SrLa2S2H4 (I4/mmm)

This crystal was built from SrAc2S2H4 (I4/mmm; itself a constructed crystal) by replacing Ac by La.

How was it computed?
We optimised the atoms and lattice with plane-wave HSE06 in our DFT code, keeping the symmetry. For comparison we relaxed it with r2SCAN (our DFT code) and PBEsol+D3(BJ)+SOC (our DFT code).

Computing times, on virtual CPUs of a shared AMD EPYC server
Method | k-points | One run
HSE06 (our DFT code) | 6×6×6 | 37 s on 6 CPUs
r2SCAN (our DFT code) | 6×6×6 | 32 s on 1 CPU
PBEsol+D3(BJ)+SOC (our DFT code) | 6×6×6 | 37 s on 1 CPU
r2SCAN+D3(BJ)-ATM (our DFT code) | 6×6×6 | 38 s on 1 CPU
M06-2X (VASP) | 3×3×3 | not given
One run is the wall time to compute the 9-atom cell from scratch, at fixed geometry with those k-points, plus any analysis of its bands, orbitals and charges, which differs between methods.

The formation energy's elemental references include the S8 molecule.

Where are the atoms?
data_SrLa2S2H4
_symmetry_space_group_name_H-M 'I4/mmm'
_symmetry_Int_Tables_number 139
_cell_length_a 4.05
_cell_length_b 4.05
_cell_length_c 19.164
_cell_angle_alpha 90
_cell_angle_beta 90
_cell_angle_gamma 90
loop_
_atom_site_label
_atom_site_fract_x
_atom_site_fract_y
_atom_site_fract_z
H1 0 0.5 0.0748
S1 0 0 0.1914
Sr1 0 0 0
La1 0 0 0.3452

What is known of its stability?
At 0 K, HSE06 finds no imaginary vibration at the zone centre.

What does the calculation predict?
Band gap (eV): HSE06 gives 2.02, r2SCAN gives 1.55, PBEsol+D3(BJ)+SOC gives 0.78
Formation energy (eV/atom): HSE06 gives −1.367, r2SCAN gives −1.428, PBEsol+D3(BJ)+SOC gives −1.364
Volume per atom (Å³): HSE06 gives 17.46, r2SCAN gives 17.62, PBEsol+D3(BJ)+SOC gives 16.25
Bulk modulus (GPa): PBEsol+D3(BJ)+SOC gives 72
Harmonic-mean hole mass (m_e): r2SCAN gives 0.51, PBEsol+D3(BJ)+SOC gives 0.39

In HSE06 the gap is indirect. M06-2X typically makes a semiconductor's gap 2.3 eV too wide. The hybrid M06-2X in the program VASP disagrees on the band gap, giving 4.11 eV.